Relaxed point defects in TiNiIr2 (P4/mmm)

Each is one defect in a periodic cell, named by the atoms that it adds and removes. Nearby atoms may have rearranged, and its site needn't be the most stable one. Unless it was free, the lattice is the bulk crystal's, which may come from another functional.

One Ni vacancy (Ir32Ni15Ti16), relaxed in r2SCAN:
63
Lattice="0 -7.6858 7.2492 -7.6858 0 7.2492 -15.3717 -15.3717 14.4984" pbc="T T T"
Ti -3.831 -3.831 3.641
Ni -1.921 -1.921 3.625
Ir -3.84 -5.764 5.445
Ir -5.764 -3.84 5.445
Ni -5.764 -5.764 7.249
Ir -5.764 -7.689 9.053
Ir -1.914 -7.687 9.053
Ir -7.689 -5.764 9.053
Ir -3.84 -5.764 9.053
Ir -5.764 -3.84 9.053
Ir -7.687 -1.914 9.053
Ti -7.697 -11.517 10.89
Ni -9.607 -9.607 10.874
Ni -5.764 -9.607 10.874
Ti -11.517 -7.697 10.89
Ti -7.697 -7.697 10.857
Ti -3.831 -7.697 10.857
Ni -9.607 -5.764 10.874
Ni -5.764 -5.764 10.865
Ti -7.697 -3.831 10.857
Ir -7.689 -13.45 12.694
Ir -9.615 -11.527 12.695
Ir -11.527 -9.615 12.695
Ir -7.687 -9.599 12.695
Ir -13.45 -7.689 12.694
Ir -9.599 -7.687 12.695
Ir -5.764 -7.676 12.655
Ir -7.676 -5.764 12.655
Ti -15.312 -15.312 14.498
Ti -11.588 -15.312 14.498
Ni -9.628 -13.45 14.498
Ti -15.312 -11.588 14.498
Ti -11.588 -11.588 14.498
Ti -7.69 -11.524 14.498
Ni -13.45 -9.628 14.498
Ni -9.607 -9.607 14.498
Ti -11.524 -7.69 14.498
Ir -13.45 -15.362 16.341
Ir -9.615 -15.373 16.302
Ir -15.362 -13.45 16.341
Ir -11.539 -13.45 16.341
Ir -13.45 -11.539 16.341
Ir -9.615 -11.527 16.302
Ir -15.373 -9.615 16.302
Ir -11.527 -9.615 16.302
Ni -13.45 -17.293 18.123
Ti -15.383 -15.383 18.139
Ni -17.293 -13.45 18.123
Ni -13.45 -13.45 18.132
Ir -17.285 -19.213 19.944
Ir -13.45 -19.225 19.905
Ir -19.213 -17.285 19.944
Ir -15.373 -17.301 19.944
Ir -17.301 -15.373 19.944
Ir -19.225 -13.45 19.905
Ni -17.272 -21.136 21.748
Ti -19.21 -19.21 21.748
Ni -21.136 -17.272 21.748
Ni -17.293 -17.293 21.748
Ti -15.376 -15.376 21.748
Ir -17.285 -19.213 23.551
Ir -19.213 -17.285 23.551
Ti -19.203 -19.203 25.356
